Relaxed point defects in Rh2Se9Cl6 (I41/a)

Each is one defect in a periodic cell, named by the atoms that it adds and removes. Nearby atoms may have rearranged, and its site needn't be the most stable one. Unless it was free, the lattice is the bulk crystal's, which may come from another functional.

Cl in place of one Se atom (Cl25Rh8Se35, charge -1), loosely relaxed in r2SCAN+rVV10:
68
Lattice="-12.2126 0 0 0 -12.2126 0 -6.1063 -6.1063 11.7714" pbc="T T T"
Se -6.093 -9.118 0.175
Se -0.435 -4.152 0.591
Se -11.932 -1.805 0.629
Se -10.44 -4.999 0.963
Se -1.932 -0.987 0.963
Cl -3.552 -4.279 1.073
Cl -8.918 -1.526 1.074
Cl -4.619 -12.408 1.437
Cl -7.713 -5.912 1.566
Se -7.883 -9.203 1.725
Se -4.337 -9.087 1.741
Cl -1.547 -6.784 2.212
Cl -10.894 -11.429 2.387
Rh -1.746 -4.422 2.58
Rh -10.651 -1.587 2.641
Se -7.105 -11.267 2.837
Se -5.151 -7.036 2.896
Se -10.139 -3.904 3.034
Se -2.24 -2.117 3.017
Rh -4.773 -10.877 3.266
Rh -7.468 -7.472 3.328
Cl -2.41 -10.719 3.639
Cl -9.842 -7.637 3.6
Se -12.176 -4.81 4.145
Se -12.432 -13.491 4.224
Cl -9.025 -13.621 4.401
Cl -3.293 -4.679 4.395
Cl -4.887 -12.738 4.721
Cl -7.373 -5.641 4.827
Se -8.156 -10.97 4.943
Se -4.037 -7.407 4.942
Se -4.951 -9.591 5.293
Se -7.253 -8.784 5.338
Se -12.317 -3.084 5.74
Se -6.032 -15.27 6.075
Se -11.019 -9.534 6.407
Se -13.327 -8.742 6.494
Se -10.188 -7.319 6.705
Se -14.231 -10.915 6.855
Cl -11.086 -12.774 7
Cl -13.41 -5.617 7.056
Cl -15.03 -13.697 7.38
Cl -9.317 -4.558 7.378
Se -6.103 -13.493 7.627
Se -6.003 -4.815 7.642
Cl -8.435 -10.884 7.913
Cl -15.894 -7.642 8.163
Rh -10.765 -10.842 8.405
Rh -13.488 -7.465 8.527
Se -8.179 -14.26 8.742
Se -16.141 -16.235 8.788
Se -13.078 -11.248 8.892
Se -11.099 -7.134 8.931
Rh -7.766 -16.576 9.193
Rh -16.565 -13.912 9.204
Cl -16.742 -11.548 9.561
Cl -7.591 -6.716 9.566
Se -10.177 -9.009 9.886
Se -14.068 -9.262 9.985
Cl -10.521 -12.356 10.239
Cl -13.715 -5.932 10.337
Cl -9.624 -16.462 10.659
Cl -14.72 -13.994 10.675
Se -7.854 -13.176 10.819
Se -16.489 -17.321 10.851
Se -6.471 -16.406 11.211
Se -17.882 -14.101 11.209
Cl -12.791 -9.54 11.701

Cl in place of one Se atom (Cl25Rh8Se35, charge -3), loosely relaxed in r2SCAN+rVV10:
68
Lattice="-12.2126 0 0 0 -12.2126 0 -6.1063 -6.1063 11.7714" pbc="T T T"
Se -6.09 -9.234 0.233
Se -0.317 -4.21 0.578
Se -11.758 -1.884 0.605
Se -10.338 -5.055 0.908
Se -1.758 -1.022 0.924
Cl -3.351 -4.334 0.953
Cl -8.601 -1.754 1.148
Cl -4.502 -12.485 1.439
Cl -7.555 -5.875 1.453
Se -7.873 -9.28 1.782
Se -4.327 -9.099 1.778
Cl -10.647 -11.538 2.301
Cl -1.531 -6.816 2.255
Rh -1.661 -4.435 2.569
Rh -10.454 -1.699 2.624
Se -7.009 -11.28 2.983
Se -5.22 -7.082 2.986
Se -10.047 -4.031 3.022
Se -2.082 -2.114 2.999
Cl -9.972 -7.585 3.238
Rh -4.656 -10.913 3.277
Rh -7.587 -7.447 3.272
Cl -2.276 -10.796 3.514
Se -12.238 -13.53 4.179
Se -12.122 -4.866 4.177
Cl -3.398 -4.554 4.206
Cl -8.888 -13.757 4.43
Cl -4.768 -12.784 4.738
Cl -7.489 -5.614 4.78
Se -8.144 -10.918 5.022
Se -4.059 -7.511 4.973
Se -4.874 -9.684 5.327
Se -7.544 -8.609 5.415
Se -12.175 -3.096 5.73
Se -6.043 -15.253 6.116
Se -10.992 -9.648 6.529
Se -13.33 -8.658 6.459
Se -9.656 -7.755 6.642
Cl -14.028 -5.594 6.784
Se -14.251 -10.814 6.856
Cl -11.061 -12.864 6.982
Cl -15.06 -13.666 7.449
Cl -9.244 -4.546 7.366
Se -6.168 -13.471 7.655
Se -6.032 -4.787 7.696
Cl -8.462 -10.943 8.137
Cl -16.087 -7.745 8.259
Rh -13.746 -7.311 8.384
Rh -10.84 -10.998 8.509
Cl -11.565 -6.567 8.499
Se -16.211 -16.178 8.849
Se -8.252 -14.273 8.788
Se -13.174 -11.167 8.923
Rh -7.804 -16.568 9.24
Rh -16.634 -13.863 9.244
Cl -16.784 -11.489 9.549
Cl -7.584 -6.724 9.603
Se -10.348 -9.176 9.987
Se -13.923 -9.054 10.047
Cl -14.002 -5.77 10.217
Cl -10.667 -12.613 10.283
Cl -9.682 -16.514 10.661
Cl -14.811 -13.965 10.75
Se -16.536 -17.271 10.921
Se -7.953 -13.178 10.869
Se -17.955 -14.048 11.246
Se -6.534 -16.348 11.281
Se -12.075 -9.212 11.5

Cl in place of one Se atom (Cl25Rh8Se35, charge -2, atomic moments summing to 0.8 μB), loosely relaxed in r2SCAN+rVV10:
68
Lattice="-12.2126 0 0 0 -12.2126 0 -6.1063 -6.1063 11.7714" pbc="T T T"
Se -6.078 -9.228 0.215
Se -0.36 -4.166 0.542
Se -11.78 -1.861 0.578
Se -10.382 -5.044 0.87
Se -1.791 -0.997 0.909
Cl -3.495 -4.377 1.056
Cl -8.612 -1.766 1.156
Cl -4.502 -12.475 1.44
Cl -7.599 -5.866 1.426
Se -7.876 -9.274 1.745
Se -4.327 -9.089 1.773
Cl -1.514 -6.785 2.225
Cl -10.659 -11.535 2.274
Rh -1.683 -4.412 2.546
Rh -10.482 -1.694 2.602
Se -7.017 -11.266 2.963
Se -5.215 -7.06 2.957
Se -10.071 -4.023 2.982
Se -2.104 -2.092 2.982
Cl -9.961 -7.576 3.208
Rh -7.578 -7.444 3.243
Rh -4.666 -10.902 3.279
Cl -2.292 -10.782 3.553
Se -12.138 -4.839 4.124
Se -12.26 -13.512 4.154
Cl -3.285 -4.572 4.309
Cl -8.936 -13.744 4.42
Cl -4.787 -12.772 4.736
Cl -7.505 -5.611 4.757
Se -8.162 -10.911 4.994
Se -4.066 -7.489 4.957
Se -4.911 -9.655 5.31
Se -7.51 -8.614 5.37
Se -12.208 -3.082 5.697
Se -6.061 -15.255 6.095
Se -10.987 -9.625 6.503
Se -13.319 -8.662 6.497
Se -9.65 -7.748 6.573
Se -14.254 -10.819 6.857
Cl -13.736 -5.595 6.932
Cl -11.036 -12.8 6.999
Cl -15.05 -13.662 7.427
Cl -9.301 -4.562 7.377
Se -6.167 -13.471 7.634
Se -6.057 -4.79 7.675
Cl -8.459 -10.884 8.166
Cl -16.008 -7.685 8.224
Rh -10.833 -10.959 8.519
Rh -13.67 -7.367 8.492
Se -16.214 -16.201 8.814
Se -8.243 -14.273 8.776
Cl -11.454 -6.859 8.839
Se -13.17 -11.22 8.911
Rh -7.825 -16.575 9.223
Rh -16.628 -13.88 9.217
Cl -16.771 -11.505 9.543
Cl -7.623 -6.731 9.592
Se -10.348 -9.203 10.037
Se -13.938 -9.15 10.078
Cl -10.67 -12.578 10.295
Cl -13.975 -5.812 10.286
Cl -9.687 -16.503 10.661
Cl -14.798 -13.994 10.713
Se -16.543 -17.274 10.896
Se -7.922 -13.182 10.858
Se -17.935 -14.06 11.23
Se -6.534 -16.352 11.25
Se -12.123 -9.17 11.561

Se in place of one Cl atom (Cl23Rh8Se37, charge -2, atomic moments summing to 0.7 μB), loosely relaxed in r2SCAN+rVV10:
68
Lattice="-12.2128 0 0 0 -12.2128 0 -6.1064 -6.1064 11.7703" pbc="T T T"
Se -6.124 -9.247 0.248
Se -0.351 -4.302 0.537
Se -11.759 -1.995 0.509
Se -1.745 -1.096 0.768
Se -10.364 -5.18 0.958
Cl -3.521 -4.386 1.011
Cl -8.61 -1.837 1.164
Cl -4.519 -12.536 1.501
Cl -7.695 -5.926 1.494
Se -4.33 -9.095 1.743
Se -7.869 -9.359 1.829
Cl -10.674 -11.602 2.217
Cl -1.555 -6.831 2.227
Rh -1.703 -4.448 2.518
Rh -10.508 -1.754 2.569
Se -5.214 -7.115 2.947
Se -2.116 -2.127 2.861
Se -6.958 -11.378 3.047
Se -10.107 -4.075 3.033
Rh -4.631 -10.956 3.345
Rh -7.553 -7.515 3.32
Cl -2.231 -10.79 3.422
Cl -9.932 -7.623 3.591
Se -12.312 -13.531 4.072
Se -12.198 -4.851 4.132
Cl -3.301 -4.572 4.306
Cl -9.043 -13.79 4.434
Cl -7.405 -5.632 4.766
Se -4.238 -12.743 5.026
Se -8.116 -10.931 5.039
Se -4.054 -7.457 4.956
Se -4.722 -9.7 5.39
Se -7.371 -8.716 5.389
Se -5.64 -14.534 5.604
Se -12.314 -3.057 5.662
Se -11.139 -9.548 6.475
Se -13.451 -8.715 6.52
Se -10.201 -7.373 6.816
Se -14.442 -10.825 6.943
Cl -11.079 -12.657 6.96
Cl -13.505 -5.545 7.022
Cl -9.429 -4.618 7.291
Se -6.09 -4.749 7.529
Se -6.049 -13.318 7.596
Cl -14.801 -13.731 7.67
Cl -8.55 -10.683 8.154
Cl -15.959 -7.565 8.18
Rh -10.925 -10.846 8.491
Rh -13.596 -7.387 8.512
Se -8.199 -14.286 8.618
Se -16.364 -16.258 8.677
Se -11.269 -7.001 8.897
Se -13.217 -11.241 8.986
Rh -7.888 -16.608 9.098
Rh -16.591 -13.915 9.233
Cl -7.784 -6.761 9.516
Cl -16.658 -11.536 9.677
Se -10.466 -9.072 10.033
Se -13.994 -9.164 10.063
Cl -10.717 -12.448 10.247
Cl -13.823 -5.838 10.317
Cl -9.76 -16.471 10.601
Se -7.97 -13.215 10.711
Se -16.64 -17.318 10.797
Cl -14.908 -14.157 10.88
Se -6.61 -16.44 11.113
Se -5.808 -14.118 11.146
Se -12.22 -9.094 11.611
